Relaxed structures: P2/c InTaO4(110) on R-3c LaAlO3(11-20)

1 cell of InTaO4(110) on 1 of LaAlO3(11-20), with [001] along [1-10-1]; the film is strained by +3.6% and +0.2% in the plane and −1.6% along its normal. The learned potential PET-MAD placed the film on the substrate, for up to three pairs of terminations. DFT then relaxed up to 6 Å on each side of the interface, with the rest of the substrate held and the rest of the film rigid, and the same atoms of each slab alone.

The interface (14 Al, 10 In, 14 La, 82 O and 10 Ta atoms), relaxed in r2SCAN+rVV10:
130
Lattice="5.3394 0 0 -0.0204 7.5582 0 0 0 50.4" pbc="T T F"
O 3.661 0.018 6.817
O 1.663 3.761 6.813
O -0.013 5.671 7.721
La 2.653 5.672 7.74
O -0.005 1.888 7.845
La 2.662 1.891 7.782
Al 0.2 3.797 7.907
Al 5.107 7.542 7.908
O 3.891 3.825 8.917
O 1.415 7.513 8.926
O 1.177 3.83 9.416
O 4.129 7.504 9.417
O 2.667 1.89 10.401
Al 2.667 0.007 10.505
La -0.005 1.89 10.508
Al 2.662 3.771 10.503
La -0.015 5.671 10.528
O 2.654 5.668 10.595
O 1.22 0.08 11.72
O 4.11 3.7 11.718
O 3.873 0.086 11.986
O 1.455 3.691 11.986
O -0.015 5.669 13.031
Al 0 0 13.182
La 2.665 1.89 13.182
Al -0.01 3.779 13.182
La 2.654 5.669 13.182
O -0.005 1.89 13.332
O 3.919 3.885 14.444
O 1.39 7.452 14.444
O 1.249 3.885 14.594
O 4.06 7.452 14.594
O 2.665 1.89 15.706
Al 2.67 0 15.856
La -0.005 1.89 15.856
Al 2.659 3.779 15.856
La -0.015 5.669 15.856
O 2.654 5.669 16.007
O 1.26 0.106 17.119
O 4.07 3.673 17.119
O 3.929 0.106 17.269
O 1.4 3.673 17.269
O -0.015 5.669 18.381
Al 0 0 18.531
La 2.665 1.89 18.531
Al -0.01 3.779 18.531
La 2.654 5.669 18.531
O -0.005 1.89 18.682
O 3.896 3.833 19.767
O 1.423 7.441 19.751
O 1.231 3.898 19.963
O 4.086 7.52 19.983
O 2.564 1.893 21.121
La 5.332 1.888 21.175
Al 2.657 3.792 21.223
La 5.305 5.667 21.181
Al 2.633 7.542 21.232
O 2.761 5.676 21.31
O 4.099 3.649 22.411
O 1.138 7.519 22.353
O 3.873 0.169 22.73
O 1.405 3.89 22.67
Al 0.047 0.04 23.812
Al 5.276 3.81 23.796
O 0.296 1.927 23.909
O 5.001 5.706 23.887
La 2.65 1.722 24.047
La 2.633 5.462 24.042
O 1.451 7.182 24.929
O 3.901 3.387 25.041
O 0.901 4.038 25.429
O 4.47 0.569 25.572
Ta 5.287 2.295 26.107
In 0.072 6.04 26.15
O 1.667 1.754 26.59
O 3.458 5.524 26.717
O 4.52 2.681 27.77
O 1.044 6.465 27.92
In 2.685 1.757 28.435
Ta 2.749 5.543 28.452
O 1.901 3.849 28.628
O 3.721 7.459 28.691
O 0.861 1.242 29.487
O 4.428 5.176 29.453
In 0.07 3.299 29.71
Ta 0.066 7.082 29.679
O 1.764 6.156 30.246
O 3.557 2.361 30.382
O 4.645 7.219 31.4
O 1.124 3.42 31.549
Ta 2.809 2.464 32.121
In 2.804 6.243 32.091
O 2.018 0.752 32.292
O 3.808 4.366 32.319
O 4.493 2.105 33.119
O 0.944 5.719 33.146
In 0.158 0.229 33.346
Ta 0.153 4.008 33.317
O 1.838 3.051 33.889
O 3.636 6.811 34.038
O 4.722 4.107 35.051
O 1.2 0.309 35.2
In 2.881 3.132 35.742
Ta 2.865 6.911 35.772
O 2.074 5.199 35.942
O 3.885 1.255 35.97
O 1.021 2.607 36.797
O 4.55 6.552 36.77
Ta 0.23 0.896 36.968
In 0.214 4.676 36.997
O 1.895 7.498 37.54
O 3.712 3.7 37.688
O 4.773 0.996 38.687
O 1.277 4.755 38.84
In 2.948 0.043 39.383
Ta 2.958 3.843 39.421
O 2.148 2.14 39.601
O 3.948 5.753 39.644
O 4.652 3.474 40.391
O 1.099 7.087 40.405
In 0.273 1.597 40.577
Ta 0.317 5.372 40.629
O 2.044 4.488 41.226
O 3.743 0.772 41.321
O 5.027 5.399 42.358
O 1.09 1.422 42.465
Ta 2.804 1.059 42.911
In 3.156 4.84 42.981
O 3.295 2.788 43.564
O 2.8 6.852 43.632

The strained slab of P2/c InTaO4(110) alone (10 In, 40 O and 10 Ta atoms), relaxed in r2SCAN+rVV10:
60
Lattice="5.3394 0 0 -0.0204 7.5582 0 0 0 32" pbc="T T F"
O 0.198 4.068 6.897
O 5.055 0.571 6.979
In 5.202 6.08 7.544
Ta 0.214 2.304 7.62
O 1.928 1.945 8.072
O 3.331 5.519 8.177
O 4.632 2.593 9.215
O 0.973 6.431 9.316
Ta 2.702 5.545 9.907
In 2.758 1.763 9.959
O 1.924 3.829 10.136
O 3.702 7.44 10.145
O 0.886 1.213 10.947
O 4.405 5.163 10.902
Ta 0.056 7.067 11.121
In 0.09 3.309 11.158
O 1.735 6.153 11.701
O 3.6 2.356 11.858
O 4.646 7.215 12.857
O 1.124 3.417 13.006
In 2.805 6.24 13.548
Ta 2.81 2.461 13.578
O 2.018 0.749 13.748
O 3.809 4.363 13.776
O 4.494 2.102 14.576
O 0.945 5.715 14.603
In 0.159 0.226 14.803
Ta 0.154 4.004 14.774
O 1.839 3.048 15.346
O 3.637 6.808 15.495
O 4.722 4.104 16.508
O 1.201 0.306 16.656
In 2.881 3.128 17.199
Ta 2.866 6.907 17.229
O 3.885 1.251 17.427
O 2.075 5.196 17.399
O 4.55 6.549 18.226
O 1.022 2.604 18.254
Ta 0.23 0.893 18.425
In 0.215 4.673 18.454
O 1.895 7.495 18.997
O 3.713 3.697 19.145
O 4.774 0.993 20.144
O 1.277 4.752 20.296
In 2.948 0.039 20.84
Ta 2.958 3.839 20.878
O 2.149 2.137 21.058
O 3.949 5.75 21.101
O 4.653 3.471 21.848
O 1.1 7.083 21.862
In 0.274 1.594 22.034
Ta 0.318 5.369 22.086
O 2.045 4.484 22.683
O 3.744 0.769 22.778
O 5.028 5.395 23.815
O 1.09 1.418 23.922
Ta 2.805 1.056 24.368
In 3.157 4.836 24.438
O 3.296 2.784 25.021
O 2.801 6.849 25.089

The interface (14 Al, 10 In, 14 La, 82 O and 10 Ta atoms), relaxed in r2SCAN+rVV10:
130
Lattice="5.3394 0 0 -0.0204 7.5582 0 0 0 50.4" pbc="T T F"
O 1.689 0.021 6.798
O 3.636 3.759 6.8
O -0.015 5.668 7.694
La 2.654 5.67 7.739
O -0.003 1.89 7.827
La 2.665 1.893 7.784
Al 5.11 3.799 7.888
Al 0.199 7.539 7.888
O 3.905 7.505 8.948
O 1.404 3.832 8.953
O 4.12 3.844 9.378
O 1.188 7.489 9.376
O 2.665 1.889 10.386
Al 2.655 0.007 10.503
La 5.334 1.892 10.508
Al 2.674 3.772 10.504
La 5.323 5.67 10.522
O 2.656 5.67 10.608
O 4.045 0.082 11.796
O 1.286 3.697 11.799
O 1.388 0.105 11.906
O 3.943 3.671 11.905
O -0.015 5.669 13.031
Al 0 0 13.181
La 2.665 1.89 13.181
Al -0.01 3.779 13.181
La 2.654 5.669 13.181
O -0.005 1.89 13.332
O 3.919 3.885 14.443
O 1.39 7.452 14.443
O 1.249 3.885 14.594
O 4.06 7.452 14.594
O 2.665 1.89 15.705
Al 2.67 0 15.856
La -0.005 1.89 15.856
Al 2.659 3.779 15.856
La -0.015 5.669 15.856
O 2.654 5.669 16.006
O 1.26 0.106 17.118
O 4.07 3.673 17.118
O 3.929 0.106 17.268
O 1.4 3.673 17.268
O -0.015 5.669 18.38
Al 0 0 18.531
La 2.665 1.89 18.531
Al -0.01 3.779 18.531
La 2.654 5.669 18.531
O -0.005 1.89 18.681
O 1.343 3.844 19.845
O 4.01 3.915 19.893
O 3.993 7.407 19.868
O 1.325 7.51 19.866
O 2.794 1.894 21.081
La 5.332 1.887 21.172
Al 2.641 3.781 21.23
La 0.005 5.665 21.185
Al 2.674 7.545 21.226
O 2.534 5.671 21.344
O 1.225 3.598 22.416
O 4.061 7.517 22.469
O 1.376 0.229 22.608
O 3.932 3.864 22.687
Al 5.304 0.044 23.805
Al 0.083 3.79 23.823
O 0.325 5.697 23.829
O 5.02 1.929 24.005
La 2.692 5.473 24.022
La 2.66 1.676 24.076
O 1.513 3.411 24.965
O 3.935 7.128 25.059
O 0.971 0.214 25.412
O 4.508 4.351 25.547
Ta -0.017 6.067 26.112
In 0.109 2.27 26.173
O 1.699 5.518 26.608
O 3.5 1.722 26.736
O 4.561 6.441 27.777
O 1.09 2.66 27.939
In 2.72 5.516 28.442
Ta 2.799 1.739 28.473
O 1.952 0.046 28.643
O 3.776 3.659 28.702
O 4.477 1.375 29.47
O 0.896 5 29.505
Ta 0.118 3.285 29.694
In 0.101 7.055 29.724
O 1.817 2.358 30.261
O 3.588 6.117 30.395
O 4.697 3.418 31.415
O 1.155 7.178 31.563
In 2.856 2.442 32.106
Ta 2.84 6.222 32.136
O 3.86 0.565 32.334
O 2.049 4.51 32.306
O 4.524 5.863 33.133
O 0.996 1.918 33.161
Ta 0.205 0.207 33.332
In 0.189 3.987 33.361
O 1.87 6.809 33.904
O 3.687 3.011 34.052
O 4.773 0.307 35.066
O 1.231 4.067 35.214
Ta 2.917 3.11 35.786
In 2.912 6.889 35.757
O 2.126 1.399 35.957
O 3.916 5.012 35.984
O 4.601 2.752 36.784
O 1.052 6.365 36.812
In 0.266 0.875 37.012
Ta 0.261 4.654 36.983
O 1.946 3.697 37.555
O 3.744 7.458 37.703
O 4.804 4.754 38.702
O 1.328 0.955 38.854
Ta 3.009 0.042 39.436
In 2.979 3.8 39.397
O 2.179 5.898 39.615
O 4 1.953 39.659
O 1.151 3.286 40.42
O 4.683 7.232 40.406
Ta 0.369 1.571 40.644
In 0.305 5.355 40.592
O 2.095 0.687 41.241
O 3.774 4.53 41.336
O 5.078 1.598 42.372
O 1.121 5.179 42.48
Ta 2.835 4.817 42.925
In 3.208 1.039 42.996
O 2.852 3.052 43.647
O 3.327 6.545 43.579

The interface (14 Al, 10 In, 14 La, 82 O and 10 Ta atoms), relaxed in r2SCAN+rVV10:
130
Lattice="5.3394 0 0 -0.0204 7.5582 0 0 0 51.2" pbc="T T F"
O 1.657 0.021 6.787
O 1.631 3.772 6.832
O 5.159 5.679 7.634
La 2.603 1.896 7.775
O 5.227 1.883 7.801
La 2.596 5.682 7.756
Al 0.139 3.81 7.901
Al 0.149 7.535 7.879
O 3.912 3.824 8.984
O 3.961 7.517 9.062
O 1.243 7.45 9.304
O 1.189 3.871 9.372
O 2.647 1.891 10.375
Al 2.665 0.006 10.499
La 5.32 1.877 10.502
Al 2.667 3.773 10.498
La 5.282 5.689 10.526
O 2.71 5.666 10.618
O 4.091 3.672 11.742
O 3.996 0.099 11.846
O 1.333 0.093 11.852
O 1.436 3.693 11.962
O -0.015 5.669 13.026
Al 0 0 13.177
La 2.665 1.89 13.177
Al -0.01 3.779 13.177
La 2.654 5.669 13.177
O -0.005 1.89 13.327
O 3.919 3.885 14.439
O 1.39 7.452 14.439
O 1.249 3.885 14.589
O 4.06 7.452 14.589
O 2.665 1.89 15.701
Al 2.67 0 15.851
La -0.005 1.89 15.851
Al 2.659 3.779 15.851
La -0.015 5.669 15.851
O 2.654 5.669 16.002
O 1.26 0.106 17.113
O 4.07 3.673 17.113
O 3.929 0.106 17.264
O 1.4 3.673 17.264
O -0.015 5.669 18.376
Al 0 0 18.526
La 2.665 1.89 18.526
Al -0.01 3.779 18.526
La 2.654 5.669 18.526
O -0.005 1.89 18.677
O 1.327 3.885 19.849
O 1.409 7.465 19.768
O 3.999 3.874 19.875
O 4.082 7.461 19.971
O 2.704 1.887 21.064
La 5.295 1.893 21.196
Al 2.646 3.784 21.201
La 5.323 5.663 21.192
Al 2.656 7.554 21.213
O 2.665 5.672 21.311
O 1.235 0.083 22.393
O 1.244 3.688 22.4
O 3.904 0.073 22.74
O 3.92 3.712 22.679
Al 0.121 0.018 23.812
Al 0.103 3.765 23.776
O 5.198 5.67 23.795
La 2.644 5.671 23.928
La 2.596 1.897 23.993
O 5.225 1.895 23.996
O 1.497 3.875 24.914
O 1.505 7.472 24.985
O 2.451 2.039 26.327
O 2.935 5.481 26.385
Ta 2.079 3.853 26.935
In 2.339 7.534 26.971
O 0.392 4.271 27.442
O 4.314 0.457 27.515
O 2.979 3.501 28.579
O 1.264 7.149 28.69
Ta 4.886 0.508 29.267
In 4.837 4.293 29.311
O 0.35 2.227 29.441
O 3.876 6.18 29.53
O 3.189 0.906 30.234
O 1.362 4.849 30.334
In 2.174 2.767 30.497
Ta 2.184 6.541 30.495
O 0.51 7.484 31.056
O 4.016 3.7 31.221
O 2.951 6.41 32.218
O 1.153 2.65 32.367
Ta 4.807 3.606 32.939
In 4.792 7.385 32.91
O 3.808 1.704 33.137
O 0.259 5.318 33.11
O 3.123 3.965 33.937
O 1.332 0.351 33.964
Ta 2.124 2.062 34.135
In 2.119 5.841 34.165
O 0.438 3.019 34.708
O 3.96 6.817 34.856
O 2.895 1.963 35.869
O 1.077 5.761 36.018
In 4.735 2.938 36.56
Ta 4.731 6.718 36.59
O 0.203 0.871 36.761
O 3.731 4.816 36.788
O 1.256 3.463 37.615
O 3.046 7.076 37.588
In 2.062 1.394 37.816
Ta 2.047 5.174 37.786
O 0.362 6.13 38.358
O 3.904 2.37 38.507
O 2.843 5.074 39.505
O 1 1.315 39.658
Ta 4.658 2.228 40.24
In 4.668 6.028 40.201
O 0.129 3.93 40.419
O 3.668 0.317 40.463
O 2.964 2.596 41.21
O 1.157 6.542 41.224
Ta 1.959 0.698 41.447
In 2.003 4.473 41.396
O 0.233 1.582 42.045
O 3.873 5.298 42.14
O 2.589 0.671 43.176
O 1.187 4.649 43.283
Ta 4.812 5.011 43.729
In 4.46 1.231 43.8
O 4.321 3.283 44.383
O 4.796 6.776 44.45
